Relaxed structures: amorphous SiO2/HfO2 with an oxide layer of 50% Nd and 50% Rb

Each slab has the added oxide between SiO2 below and HfO2 above. Learned potentials melted, quenched and relaxed it. DFT then relaxed only its middle, for up to 12 steps.

A slab (Hf24Nd4O104Rb4Si24), relaxed in r2SCAN:
160
Lattice="10.5 0 0 0 10.5 0 0 0 29" pbc="T T F"
O 3.092 10.142 5.044
O 5.09 1.649 5.061
O 2.459 2.173 5.077
O 7.808 2.2 5.326
O 2.63 7.328 5.351
Si 3.602 1.123 5.547
O 10.441 2.784 5.641
O 6.095 4.151 5.588
O 2.141 4.635 5.735
O 9.418 0.23 5.805
Si 6.279 2.517 5.778
O 0.182 6.115 5.797
Si 3.26 8.761 5.894
Si 1.507 3.139 5.973
Si 9.194 1.832 6.103
Si 1.749 6.162 6.127
O 4.846 8.746 6.118
O 8.343 5.433 6.234
O 9.32 8.074 6.361
O 6.265 6.781 6.533
Si 6.777 5.261 6.578
Si 9.443 6.507 6.733
O 7.219 9.412 6.656
Si 8.832 9.543 6.757
Si 6.088 8.315 7.024
O 3.617 1.126 7.177
O 6.202 2.205 7.377
O 2.619 8.9 7.372
O 1.699 2.822 7.568
O 8.988 1.961 7.727
O 1.749 6.509 7.734
O 6.53 4.688 8.078
Si 3.077 2.262 8.205
O 4.138 3.494 8.305
O 9.324 9.931 8.256
O 9.465 6.393 8.364
Si 2.61 7.685 8.446
Si 5.746 3.326 8.455
O 5.972 8.357 8.656
Si 9.582 0.902 8.843
O 3.969 6.852 8.76
O 0.69 0.801 9.121
O 2.878 1.919 9.732
Si 5.023 7.643 9.747
O 1.817 8.235 9.695
O 6.033 2.748 9.928
Si 9.551 6.296 10.037
O 8.944 1.175 10.309
Si 1.67 1.121 10.368
O 8.123 5.625 10.543
O 9.691 7.843 10.65
O 5.873 6.825 10.77
O 4.108 8.546 10.789
O 0.108 5.447 10.902
Si 2.517 8.829 11.016
Rb 2.774 4.798 11.143
O 2.384 10.408 11.127
O 0.752 1.846 11.482
Si 5.58 2.905 11.525
Si 6.854 5.791 11.55
Si 9.809 1.081 11.695
O 5.907 4.508 11.755
O 4.107 2.614 11.932
Si 10.386 8.397 12.037
O 10.084 10.019 12.039
O 1.563 8.214 12.16
O 6.635 1.996 12.409
Rb 6.929 9.282 12.534
O 9.142 1.829 12.903
O 7.333 6.395 12.942
Nd 9.616 5.411 13.188
O 9.812 7.707 13.328
Si 7.743 2.403 13.533
O 7.801 3.986 13.711
Rb 2.904 1.185 13.866
O 10.201 3.751 14.731
O 5.709 10.126 14.775
O 7.639 1.626 14.935
O 4.625 7.022 14.914
Nd 6.282 5.361 15.047
O 1.182 5.884 15.007
O 2.277 3.476 15.321
O 5.291 3.296 15.543
Si 0.95 4.346 15.569
Rb 9.716 9.057 15.792
O 7.414 7.343 15.883
Hf 5.787 1.277 16.012
Hf 5.501 8.532 15.976
Hf 2.665 6.975 16.072
O 3.451 8.853 16.28
O 3.82 1.417 16.54
Nd 9.22 2.4 16.665
Hf 3.662 3.49 16.813
O 3.544 5.506 16.87
O 0.451 4.122 17.116
O 7.539 4.775 17.075
O 1.284 7.495 17.439
O 5.82 10.138 17.352
O 0.281 0.773 17.508
O 6.968 1.988 17.545
O 5.831 7.374 17.742
Hf 7.804 6.711 17.859
Nd 2.745 10.249 18.009
O 9.093 8.145 18.251
O 5.122 3.78 18.389
O 2.601 3.447 18.652
O 9.1 3.036 18.881
Hf 7.182 3.84 18.87
O 9.451 5.7 18.875
O 8.348 0.295 19.137
Hf 6.396 0.451 19.104
Hf 0.231 7.36 19.132
O 4.234 1.099 19.211
Hf 0.431 4.035 19.19
O 3.498 8.458 19.161
Hf 10.228 0.528 19.439
Hf 5.08 7.565 19.549
O 6.648 5.726 19.715
Hf 4.123 2.928 19.824
O 0.833 9.326 19.768
O 0.911 2.134 19.995
O 1.277 5.701 19.961
O 6.274 9.088 19.97
O 6.372 2.321 20.054
O 5.111 0.413 21.61
O 10.361 0.418 21.598
O 5.107 3.908 21.612
O 10.357 3.914 21.599
O 5.108 7.404 21.611
O 10.359 7.416 21.6
O 2.391 0.413 21.794
O 7.639 0.411 21.804
O 2.386 3.917 21.796
O 7.633 3.908 21.812
O 2.388 7.416 21.796
O 7.637 7.41 21.807
Hf 1.273 2.164 22.077
Hf 6.522 2.159 22.099
Hf 1.272 5.665 22.08
Hf 6.522 5.66 22.098
Hf 1.273 9.165 22.08
Hf 6.525 9.161 22.094
Hf 3.857 0.411 23.191
Hf 9.114 0.412 23.189
Hf 3.855 3.913 23.192
Hf 9.114 3.909 23.19
Hf 3.855 7.412 23.192
Hf 9.112 7.412 23.19
O 2.71 2.164 23.607
O 5.152 2.159 23.571
O 7.967 2.158 23.624
O 10.409 2.165 23.556
O 2.71 5.666 23.611
O 5.153 5.657 23.571
O 7.968 5.663 23.62
O 10.408 5.663 23.557
O 2.709 9.163 23.614
O 5.152 9.161 23.561
O 7.966 9.163 23.62
O 10.408 9.167 23.555

A slab (Hf24Nd4O104Rb4Si24), relaxed in r2SCAN:
160
Lattice="10.5 0 0 0 10.5 0 0 0 30" pbc="T T F"
O 4.387 8.602 5.487
O 2.157 7.042 5.627
O 7.006 9.18 5.652
O 1.742 9.541 5.705
O 4.971 0.527 5.897
O 9.665 8.575 5.914
Si 2.89 8.423 6.062
Si 5.517 9.542 6.204
O 5.868 2.868 6.341
O 10.315 5.756 6.307
O 10.125 0.453 6.434
O 2.182 4.626 6.366
O 7.888 6.806 6.41
O 8.047 4.34 6.511
Si 8.16 8.385 6.486
Si 0.329 9.527 6.524
O 3.144 2.26 6.65
Si 1.388 6 6.604
Si 4.702 1.822 6.808
O 0.4 2.81 6.825
Si 8.85 5.644 6.975
Si 1.938 3.24 7.129
Si 7.188 3.207 7.233
Si 9.874 1.693 7.406
O 8.286 2.009 7.389
O 3.113 8.473 7.679
O 5.635 9.435 7.817
O 1.496 6.551 8.136
O 8.072 8.752 8.08
O 0.643 9.047 8.062
O 4.987 1.571 8.401
O 8.966 5.626 8.599
Si 1.843 8.073 8.603
O 1.97 3.516 8.714
O 6.578 3.609 8.703
O 10.328 1.296 8.891
Si 6.776 9.222 8.944
Si 5.459 2.683 9.5
O 7.466 10.374 9.935
O 6.173 8.16 9.984
O 4.09 3.382 10.12
O 9.578 3.62 10.118
O 2.328 8.073 10.114
Si 2.434 3.457 10.216
Si 8.87 5.125 10.153
Si 10.287 2.181 10.268
O 7.361 5.187 10.661
O 6.201 2.171 10.796
O 1.341 2.378 10.853
O 2.18 4.895 10.881
Nd 5.505 6.287 10.863
O 9.771 6.039 11.18
O 9.343 1.305 11.271
Si 8.19 0.152 11.36
Si 2.447 8.333 11.722
O 1.043 9.041 12.07
O 8.908 9.415 12.124
O 3.694 9.188 12.162
Si 6.209 2.07 12.421
O 2.666 6.838 12.422
O 7.005 0.57 12.473
Si 2.185 5.288 12.456
Si 9.816 6 12.829
O 5.801 6.883 12.925
O 4.675 1.894 12.961
Si 10.241 9.032 13.033
O 3.209 4.217 13.11
O 6.976 3.188 13.185
O 0.745 5.183 13.17
Nd 5.625 9.104 13.333
O 10.01 7.491 13.468
O 8.647 5.273 13.552
Rb 9.749 2.668 13.74
Si 3.838 2.916 13.994
O 0.061 9.954 14.304
Nd 6.511 5.14 14.441
O 2.632 2.029 14.6
O 4.789 3.616 15.051
O 6.611 8.765 15.313
Nd 2.042 0.017 15.396
O 4.174 9.479 15.458
O 9.383 2.809 16.311
Rb 1.901 4.375 16.282
O 7.674 5.301 16.308
Si 5.35 8.643 16.323
Rb 8.84 7.785 16.491
O 4.915 7.089 16.584
Rb 5.13 1.572 17.12
O 0.992 0.819 17.203
Hf 8.519 4.175 17.556
Hf 9.472 1.316 17.652
O 5.668 9.174 17.837
O 7.678 2.215 18.074
O 10.225 5.131 18.28
O 3.09 5.758 18.409
O 3.06 3.157 18.458
O 0.068 8.106 18.468
Hf 4.678 7.105 18.634
O 2.963 8.247 18.628
O 8.808 10.196 18.773
O 10.343 2.518 18.879
O 3.469 0.529 19.024
Hf 1.841 1.694 19
O 6.991 4.359 19.03
Hf 1.44 6.808 19.041
O 6.755 7.191 19.077
Hf 6.817 9.253 19.744
O 6.301 0.599 19.806
Hf 6.823 2.458 19.972
Hf 10.17 9.262 20.03
O 1.192 0.099 20.128
Hf 3.353 4.33 20.071
Hf 10.292 4.2 20.221
O 4.86 5.758 20.227
Hf 3.072 9.54 20.167
O 1.48 5.391 20.416
Hf 6.991 5.762 20.447
O 4.942 8.537 20.46
O 4.983 3.05 20.644
O 8.905 5.616 20.568
O 1.643 2.923 20.665
O 8.603 2.861 20.738
O 1.461 8.114 20.666
O 8.447 8.432 20.711
O 6.775 4.248 22.307
O 3.273 4.252 22.308
O 10.272 4.251 22.306
O 3.279 9.497 22.303
O 6.774 9.5 22.305
O 10.28 9.502 22.302
O 3.276 1.723 22.494
O 6.771 1.723 22.498
O 10.273 1.726 22.5
O 3.273 6.972 22.504
O 6.778 6.97 22.495
O 10.27 6.974 22.501
Hf 1.524 2.841 22.786
Hf 5.022 2.843 22.788
Hf 8.522 2.84 22.789
Hf 1.523 8.088 22.786
Hf 5.026 8.088 22.787
Hf 8.523 8.09 22.786
Hf 3.276 0.253 23.885
Hf 6.772 0.255 23.889
Hf 10.275 0.253 23.887
Hf 3.27 5.502 23.893
Hf 6.774 5.504 23.89
Hf 10.269 5.503 23.892
O 1.528 1.399 24.31
O 5.021 1.404 24.316
O 8.521 1.403 24.316
O 1.521 4.207 24.262
O 5.02 4.21 24.263
O 8.521 4.21 24.262
O 1.517 6.649 24.316
O 5.026 6.652 24.314
O 8.519 6.655 24.321
O 1.528 9.457 24.258
O 5.027 9.46 24.26
O 8.527 9.463 24.254

A slab (Hf24Nd4O104Rb4Si24), relaxed in r2SCAN:
160
Lattice="10.5 0 0 0 10.5 0 0 0 29" pbc="T T F"
O 2.104 0.169 5.119
O 1.002 2.716 5.057
O 2.278 7.878 5.078
O 9.487 4.816 5.174
O 1.642 5.239 5.185
O 3.65 2.209 5.322
O 10.461 9.365 5.381
Si 0.465 4.179 5.599
Si 2.14 1.703 5.671
Si 1.547 9.244 5.66
O 7.857 9.764 5.727
O 6.905 5.936 5.822
O 4.192 6.049 5.764
Si 2.596 6.413 5.783
O 9.032 7.354 5.764
O 5.622 3.816 5.921
Si 8.516 5.862 6.035
O 6.033 1.217 6.093
Si 9.152 8.893 6.193
Si 4.952 2.414 6.269
Si 5.515 5.344 6.436
Si 6.982 0.121 6.796
O 0.287 3.91 7.189
O 2.01 1.713 7.307
O 2.138 6.531 7.338
O 1.738 9.137 7.264
O 8.753 5.523 7.599
O 6.092 9.52 7.626
O 8.085 0.843 7.779
O 4.447 2.524 7.82
O 9.304 9.105 7.828
O 5.449 5.414 8.072
O 3.814 0.083 8.187
Si 2.284 7.912 8.161
Si 3.244 1.565 8.35
Si 9.769 4.477 8.289
O 3.886 8.082 8.409
Si 9.2 0.013 8.65
Si 4.805 9.402 8.597
O 0.147 0.743 8.766
O 8.854 3.329 8.982
O 0.081 5.266 9.432
O 1.429 7.899 9.53
O 2.386 2.099 9.675
Si 5.365 5.145 9.702
Si 1.124 0.955 10.053
O 3.989 4.334 10.081
O 5.32 9.246 10.125
O 6.693 4.283 10.208
O 8.78 10.29 10.213
O 2.119 10.24 10.31
Si 8.129 3.529 10.436
O 5.398 6.579 10.461
Si 1.863 8.696 10.914
Si 2.977 3.386 10.968
Si 0.207 4.981 11.045
Rb 8.285 7.421 10.962
O 7.989 2.059 11.117
O 0.138 1.434 11.231
O 1.515 4.013 11.178
Si 4.887 7.99 11.192
O 3.28 8.017 11.27
Si 9.091 0.876 11.438
O 9.203 4.318 11.358
O 3.555 2.405 11.995
O 0.326 6.221 11.977
O 0.908 8.957 12.12
Rb 5.644 0.787 12.232
O 5.546 8.294 12.577
O 8.932 0.313 12.89
O 8.754 8.225 13.377
Nd 0.383 7.459 13.868
Si 8.646 9.64 14.075
Rb 2.136 0.299 14.27
O 4.575 1.682 14.64
O 2.72 7.323 14.559
O 7.188 10.05 14.629
O 6.649 6.274 14.884
O 7.792 2.392 15.014
O 3.12 4.08 15.031
Nd 5.263 7.903 14.959
O 9.833 9.665 15.224
Hf 6.395 1.177 15.602
Si 4.005 2.859 15.627
O 0.42 6.105 15.701
Nd 7.514 4.562 15.836
Hf 2.516 5.831 15.855
O 5.516 3.269 16.221
Rb 0.246 2.921 16.262
O 5.205 9.997 16.272
O 4.227 6.474 16.684
O 3.353 2.327 17.018
O 0.845 0.557 17.252
Hf 10.202 9.521 17.294
O 9.148 4.735 17.547
O 8.951 7.792 17.528
O 6.794 1.235 17.666
O 1.679 5.164 17.651
O 1.07 8.073 17.695
Hf 10.343 6.296 17.895
O 6.587 4.685 18.01
O 6.199 8.019 18.049
Hf 5.295 9.94 18.236
Hf 5.282 2.819 18.278
Hf 5.17 6.216 18.457
O 3.498 9.316 18.576
O 8.95 10.02 18.826
O 4.184 4.315 18.866
Nd 2.232 1.087 19.012
O 4.547 1.171 19.054
O 9.05 2.749 19.346
Hf 7.831 8.043 19.309
Hf 8.075 4.535 19.415
Hf 7.946 1.172 19.488
Hf 2.366 4.782 19.506
Hf 2.196 8.15 19.458
O 9.036 6.341 19.566
O 3.617 6.641 19.574
O 6.554 2.869 19.902
O 1.45 3.071 19.874
O 1.066 6.379 19.86
O 6.618 9.87 19.887
O 6.559 6.403 19.968
O 1.156 9.778 19.971
O 2.47 1.157 21.582
O 7.717 1.153 21.57
O 2.474 4.654 21.589
O 7.72 4.659 21.573
O 2.471 8.149 21.582
O 7.719 8.151 21.577
O 5.191 1.145 21.77
O 10.446 1.155 21.772
O 5.196 4.648 21.779
O 10.447 4.652 21.776
O 5.194 8.146 21.776
O 10.445 8.153 21.77
Hf 1.064 2.903 22.07
Hf 6.307 2.897 22.054
Hf 1.065 6.402 22.067
Hf 6.313 6.398 22.064
Hf 1.062 9.902 22.062
Hf 6.308 9.898 22.059
Hf 3.726 1.144 23.167
Hf 8.973 1.152 23.156
Hf 3.729 4.645 23.172
Hf 8.974 4.652 23.159
Hf 3.726 8.144 23.167
Hf 8.977 8.152 23.159
O 2.434 2.897 23.545
O 7.682 2.904 23.521
O 2.434 6.404 23.544
O 7.684 6.403 23.538
O 2.435 9.901 23.533
O 7.682 9.908 23.528
O 4.878 2.892 23.589
O 10.122 2.901 23.591
O 4.878 6.394 23.594
O 10.124 6.404 23.585
O 4.877 9.894 23.592
O 10.123 9.902 23.585

A slab (Hf24Nd4O104Rb4Si24), relaxed in r2SCAN:
160
Lattice="10.5 0 0 0 10.5 0 0 0 30" pbc="T T F"
O 3.56 4.599 5.49
O 1.228 3.155 5.693
O 6.222 5.467 5.744
O 5.62 2.829 5.817
O 1.014 5.761 5.843
O 0.452 0.403 6.088
Si 5.069 4.354 6.137
Si 2.032 4.522 6.142
O 6.392 0.08 6.201
O 8.871 6.285 6.158
O 6.923 8.059 6.266
O 0.21 8.219 6.348
Si 7.275 6.494 6.499
Si 10.4 6.647 6.644
Si 0.953 1.858 6.654
Si 6.131 1.59 6.768
Si 10.399 9.663 7.021
Si 7.186 9.444 7.08
O 8.786 9.761 7.191
O 2.431 1.623 7.264
O 7.603 1.926 7.328
O 10.278 2.245 7.708
O 4.848 4.446 7.744
O 2.263 4.556 7.754
O 5.017 1.381 7.922
O 8.531 4.134 8.083
O 7.056 6.276 8.091
Si 8.781 2.547 8.215
O 0.083 6.417 8.255
Si 3.51 1.493 8.456
O 0.661 9.747 8.466
O 6.623 9.384 8.615
Si 3.548 4.322 8.713
Si 7.683 5.137 9.022
Rb 4.094 7.889 9.149
O 3.064 0.186 9.265
O 3.448 2.837 9.36
Si 1.578 10.158 9.744
O 8.913 2.386 9.799
O 6.557 4.251 9.789
Si 10.224 6.129 9.815
O 3.728 5.282 10.006
O 8.653 5.803 10.072
Si 7.041 9.588 10.215
O 0.491 4.843 10.402
O 7.825 0.415 10.618
O 0.635 0.632 10.601
O 10.377 7.488 10.662
O 7.877 8.315 10.732
O 5.418 1.91 10.773
O 2.11 9.082 10.84
O 5.588 9.72 10.923
Si 6.066 3.377 11.078
Si 8.423 1.804 11.216
Si 9.209 7.953 11.727
Si 5.219 0.618 11.798
Si 3.562 5.049 11.802
O 2.226 6.157 11.75
O 7.444 2.935 11.871
O 5.081 4.329 11.903
Si 1.199 4.883 11.876
O 3.628 0.463 12.036
Si 0.06 0.234 12.095
O 2.46 3.819 12.052
O 9.653 9.424 12.225
O 9.56 1.492 12.326
Si 2.644 9.724 12.29
Rb 6.21 7.129 12.506
O 8.864 6.941 12.881
O 3.456 8.515 12.946
O 1.349 10.402 13.026
O 6.103 0.751 13.083
O 0.264 4.737 13.147
O 3.895 5.856 13.371
Si 3.421 7.329 14.05
O 7.003 5.221 14.188
Hf 9.051 4.987 14.345
O 8.801 3.131 14.617
Nd 6.673 2.318 14.706
O 2.141 7.347 14.985
O 4.689 7.514 15.076
O 4.822 3.551 15.218
Nd 2 4.409 15.18
Hf 5.37 5.402 15.406
O 2.131 2.364 15.766
O 10.311 5.271 15.863
Rb 7.213 8.444 16.132
O 6.932 0.712 16.241
Rb 10.094 1.014 16.287
O 3.406 5.622 16.66
O 6.639 5.752 16.73
O 3.042 9.931 16.668
Hf 3.168 8.005 16.801
Hf 2.99 1.424 17.298
O 1.759 7.431 18.133
Hf 6.732 0.859 18.186
Nd 10.306 5.947 18.178
O 4.595 7.465 18.161
O 4.756 1.223 18.328
O 8.526 7.37 18.295
O 1.397 1.452 18.359
O 3.312 3.349 18.398
O 8.635 1.238 18.519
O 6.648 3.094 18.529
Hf 3.278 5.51 18.774
Nd 6.934 5.519 18.864
O 8.953 4.424 19.156
O 6.659 9.523 19.158
O 1.464 4.761 19.296
O 10.318 9.502 19.592
O 4.887 4.832 19.701
Hf 1.564 2.781 19.839
Hf 4.927 2.801 19.757
O 3.235 9.485 19.795
Hf 8.467 2.646 19.866
Hf 4.946 8.471 19.913
Hf 8.64 8.481 19.91
Hf 1.503 8.51 19.974
O 3.217 6.944 20.377
O 10.24 7.107 20.388
O 6.699 7.23 20.434
O 6.661 1.69 20.458
O 3.22 1.908 20.502
O 10.289 2.051 20.469
O 1.487 8.28 22.048
O 4.981 8.284 22.048
O 1.471 3.031 22.055
O 4.974 3.034 22.052
O 8.465 3.037 22.056
O 8.473 8.285 22.055
O 1.476 0.505 22.244
O 4.98 0.508 22.243
O 8.478 0.507 22.247
O 1.48 5.753 22.248
O 4.98 5.755 22.25
O 8.479 5.759 22.258
Hf 3.228 1.622 22.533
Hf 6.728 1.627 22.535
Hf 10.227 1.621 22.537
Hf 3.231 6.871 22.534
Hf 6.728 6.874 22.54
Hf 10.232 6.868 22.538
Hf 1.477 4.285 23.64
Hf 4.976 4.285 23.64
Hf 8.475 4.286 23.645
Hf 1.482 9.533 23.633
Hf 4.981 9.536 23.633
Hf 8.479 9.538 23.638
O 3.227 2.991 24.007
O 6.721 2.993 24.013
O 10.221 2.989 24.011
O 3.235 8.242 24.006
O 6.725 8.244 24.012
O 10.237 8.239 24.005
O 3.229 0.184 24.058
O 6.731 0.187 24.061
O 10.229 0.18 24.064
O 3.226 5.434 24.066
O 6.726 5.436 24.07
O 10.231 5.431 24.07

A slab (Hf24Nd4O104Rb4Si24), relaxed in r2SCAN:
160
Lattice="10.5 0 0 0 10.5 0 0 0 29" pbc="T T F"
O 8.038 7.598 5.051
O 1.297 8.131 5.136
O 9.515 9.741 5.073
O 1.598 0.231 5.3
O 1.614 5.299 5.253
O 8.597 4.931 5.436
O 6.602 9.758 5.529
O 2.584 2.646 5.55
Si 0.568 9.525 5.633
Si 8.099 9.102 5.68
O 4.185 0.449 6.011
O 0.085 3.268 6.048
Si 8.619 6.443 6.014
Si 1.216 6.733 5.977
Si 2.69 1.112 6.133
Si 1.607 3.85 6.058
O 10.165 6.702 6.416
Si 9.147 3.828 6.512
O 7.977 2.748 6.678
Si 5.559 10.349 6.669
O 2.138 6.81 7.312
O 8.351 9.051 7.292
O 0.426 9.484 7.26
O 6.371 1.012 7.416
O 7.773 6.522 7.387
O 2.039 4.202 7.576
O 2.243 1.185 7.702
O 9.152 0.88 7.878
Si 7.746 1.691 7.873
O 5.19 9.317 7.901
O 9.245 4.48 8.02
Si 9.56 9.828 8.048
Si 2.451 5.575 8.324
O 6.657 4.666 8.647
Si 8.066 5.465 8.568
O 4.051 5.562 8.57
Si 2.532 1.332 9.268
O 7.612 2.092 9.43
Si 4.562 9.534 9.386
O 3.973 0.588 9.507
Si 5.354 5.227 9.5
O 9.855 9.341 9.54
O 1.659 5.86 9.69
O 2.682 2.846 9.847
O 3.178 8.749 9.818
O 1.104 0.885 9.944
O 8.624 5.761 10.067
O 5.886 6.518 10.29
O 5.796 9.063 10.318
O 4.839 4.164 10.622
Si 10.498 10.37 10.619
Rb 10.274 3.437 10.659
Si 7.631 1.668 11.022
Si 3.458 3.492 11.132
O 9.17 0.663 11.159
Si 6.308 7.79 11.229
O 6.164 0.935 11.31
Si 1.679 6.087 11.308
O 7.989 7.791 11.379
Si 2.6 8.957 11.357
O 0.097 6.35 11.626
Si 8.927 6.429 11.558
O 1.031 9.499 11.557
O 2.434 4.652 11.767
O 2.509 7.385 11.853
O 7.966 2.823 11.991
O 3.611 10.083 11.996
O 3.871 2.236 12.078
Si 4.768 0.819 12.247
O 5.659 7.847 12.658
O 8.497 5.739 12.935
Rb 7.956 9.903 13.398
O 5.313 0.637 13.697
Rb 6.127 3.8 13.75
Rb 1.576 1.232 14.54
Si 8.486 5.835 14.663
Nd 5.222 7.82 14.919
O 7.017 6.348 15.06
O 8.699 4.282 15.189
O 9.62 6.806 15.24
O 1.823 4.712 15.445
O 3.943 2.381 15.453
O 3.673 9.599 15.624
O 6.561 9.568 15.647
Hf 5.226 0.698 15.805
O 6.726 2.112 15.973
O 4.547 5.836 16.011
O 0.559 9.303 16.062
Hf 3.48 4.126 16.259
O 10.188 1.617 16.557
Hf 8.584 2.791 16.567
Nd 8.824 9.367 16.735
Nd 0.492 5.84 16.886
Hf 2.26 9.27 17.014
O 4.899 0.785 17.799
O 10.026 3.88 17.774
Nd 6.192 5.839 17.808
O 1.987 7.388 17.764
O 7.856 7.533 17.787
O 2.059 0.614 17.917
O 7.872 0.936 17.888
O 2.258 3.835 17.928
O 4.865 3.84 17.942
O 7.535 3.841 18.049
Hf 0.857 2.301 18.256
Hf 6.073 2.252 18.506
O 3.893 9.058 18.533
O 9.662 9.335 18.891
O 4.468 6.029 19.285
O 9.87 5.991 19.264
Hf 3.411 0.446 19.495
O 9.894 2.149 19.605
Hf 3.475 4.099 19.602
Hf 8.894 4.259 19.59
Hf 3.034 7.471 19.555
Hf 8.651 7.619 19.596
Hf 8.641 0.469 19.676
O 4.59 2.22 19.88
O 2.082 2.246 19.982
O 7.434 5.749 20.005
O 7.318 2.168 20.114
O 2.117 5.644 20.104
O 7.429 9.298 20.132
O 2.131 9.322 20.159
O 3.298 0.507 21.715
O 8.548 0.506 21.719
O 3.295 4.007 21.717
O 8.547 4.006 21.721
O 3.298 7.506 21.713
O 8.549 7.505 21.719
O 0.769 0.506 21.907
O 6.02 0.507 21.911
O 0.768 4.007 21.911
O 6.018 4.004 21.911
O 0.769 7.507 21.91
O 6.022 7.505 21.91
Hf 1.884 2.258 22.198
Hf 7.135 2.257 22.203
Hf 1.883 5.758 22.197
Hf 7.134 5.754 22.201
Hf 1.885 9.256 22.196
Hf 7.136 9.256 22.201
Hf 4.548 0.505 23.301
Hf 9.8 0.505 23.302
Hf 4.547 4.004 23.301
Hf 9.798 4.006 23.305
Hf 4.548 7.505 23.298
Hf 9.799 7.506 23.303
O 0.446 2.255 23.725
O 3.252 2.258 23.673
O 5.694 2.255 23.728
O 8.504 2.258 23.678
O 0.445 5.757 23.726
O 3.251 5.761 23.672
O 5.693 5.754 23.723
O 8.502 5.758 23.677
O 0.446 9.256 23.724
O 3.253 9.259 23.671
O 5.695 9.255 23.724
O 8.503 9.259 23.676

A slab (Hf24Nd4O104Rb4Si24), relaxed in r2SCAN:
160
Lattice="10.5 0 0 0 10.5 0 0 0 30" pbc="T T F"
O 6.117 7.909 5.535
O 3.55 8.438 5.473
O 8.722 7.001 5.706
O 0.806 8.001 5.668
O 2.307 5.9 5.915
O 5.354 0.035 6.133
Si 2.321 7.546 6.096
O 6.654 5.325 6.176
Si 4.986 8.916 6.16
Si 7.18 6.887 6.266
O 6.625 2.439 6.537
Si 10.06 7.42 6.572
O 7.717 10.283 7.001
Si 6.469 0.862 7.057
O 0.992 3.598 7.109
Si 6.401 3.985 7.118
Si 1.484 5.181 7.163
O 0.138 6.085 7.333
O 9.618 8.591 7.624
O 4.889 4.062 7.688
O 2.421 7.739 7.71
O 7.299 7.582 7.751
O 4.834 8.659 7.766
Si 8.091 9.01 7.989
O 7.447 4.266 8.318
Si 1.266 2.675 8.443
O 2.571 5.163 8.389
O 0.709 1.144 8.556
O 2.889 2.609 8.634
Si 3.432 8.661 8.561
O 2.777 10.134 8.553
O 6.251 1.048 8.682
Si 3.678 4.028 8.755
O 7.682 9.5 9.499
Si 1.591 0.161 9.577
O 0.702 3.592 9.626
Si 7.442 4.777 9.834
Si 6.7 0.246 10.004
O 3.721 8.049 9.996
O 9.019 5.019 10.1
O 4.273 4.231 10.235
O 6.426 6.004 10.306
O 0.876 9.307 10.274
Si 10.149 4.039 10.701
O 2.012 1.072 10.848
O 6.683 3.726 10.795
O 5.421 10.263 10.862
O 7.57 1.166 10.959
Si 5.443 4.919 11.2
O 9.579 2.714 11.364
Si 3.69 7.584 11.511
Si 0.786 8.445 11.67
O 0.412 4.933 11.835
O 4.219 6.094 11.769
O 10.038 7.396 11.851
O 2.099 7.482 11.937
Si 8.445 1.838 12.098
Rb 7.366 8.169 12.242
Si 2.436 1.571 12.367
O 4.428 8.595 12.51
Si 4.966 10.183 12.471
O 2.893 3.075 12.573
O 8.443 5.465 12.694
Si 9.985 5.975 12.711
O 3.612 0.53 12.79
O 9.188 0.615 12.834
O 5.882 4.767 12.848
O 0.711 9.406 12.942
O 7.773 2.83 13.198
Nd 2.572 5.141 13.339
O 1.162 1.375 13.387
Si 7.374 4.405 13.408
O 6.113 10.399 13.494
Si 0.043 0.229 13.64
O 0.157 5.959 14.16
O 7.523 4.713 14.967
O 3.68 5.764 15.053
O 10.155 10.406 15.129
Rb 2.443 8.718 15.327
Rb 4.697 1.428 15.734
Rb 8.687 2.228 15.986
Nd 5.614 5.712 16.168
Nd 9.3 5.766 16.322
O 7.663 7.256 16.365
Nd 8.961 9.171 16.652
O 2.145 0.475 16.781
O 0.264 7.419 16.823
O 7.227 0.193 16.896
O 5.981 3.73 17.106
O 10.214 5.154 18.375
O 4.997 6.339 18.351
Hf 1.564 0.493 18.512
O 0.021 9.483 18.474
O 0.177 2.157 18.584
Hf 1.156 7.437 18.601
O 2.549 8.918 18.617
O 7.995 2.149 18.706
O 2.679 2.428 18.679
O 7.576 5.583 18.741
O 2.299 5.68 18.669
Hf 6.842 0.313 18.774
O 7.964 8.964 18.809
Hf 6.599 3.64 18.936
Hf 1.226 3.887 19.083
O 5.42 9.336 19.064
O 5.472 1.739 19.228
Hf 6.512 7.45 19.203
O 5.032 4.095 20.132
Hf 3.848 5.772 20.082
O 10.299 7.329 20.069
Hf 9.362 2.076 20.242
Hf 3.869 2.336 20.228
Hf 9.088 5.542 20.176
Hf 3.792 8.985 20.209
Hf 9.407 9.245 20.256
O 2.979 0.399 20.472
O 7.905 0.347 20.626
O 10.485 0.418 20.57
O 10.404 3.881 20.576
O 5.106 7.344 20.637
O 7.868 3.857 20.689
O 2.574 3.986 20.697
O 7.845 7.265 20.732
O 2.544 7.376 20.669
O 3.769 2.14 22.343
O 9.019 2.137 22.341
O 3.77 5.629 22.341
O 9.019 5.634 22.34
O 3.773 9.129 22.337
O 9.025 9.131 22.34
O 1.24 2.132 22.532
O 6.49 2.134 22.535
O 1.241 5.631 22.532
O 6.491 5.632 22.537
O 1.245 9.132 22.539
O 6.496 9.13 22.529
Hf 2.357 0.384 22.822
Hf 7.608 0.384 22.817
Hf 2.36 3.883 22.823
Hf 7.609 3.883 22.823
Hf 2.36 7.381 22.819
Hf 7.611 7.381 22.823
Hf 5.022 2.132 23.928
Hf 10.271 2.132 23.926
Hf 5.022 5.63 23.929
Hf 10.273 5.631 23.926
Hf 5.025 9.13 23.921
Hf 10.272 9.131 23.928
O 3.725 0.385 24.292
O 6.167 0.379 24.342
O 8.973 0.386 24.294
O 0.92 3.88 24.349
O 3.726 3.889 24.302
O 8.977 3.889 24.299
O 0.921 7.38 24.349
O 3.729 7.383 24.291
O 6.171 7.384 24.349
O 8.979 7.384 24.298
O 0.916 0.384 24.35
O 6.17 3.879 24.353
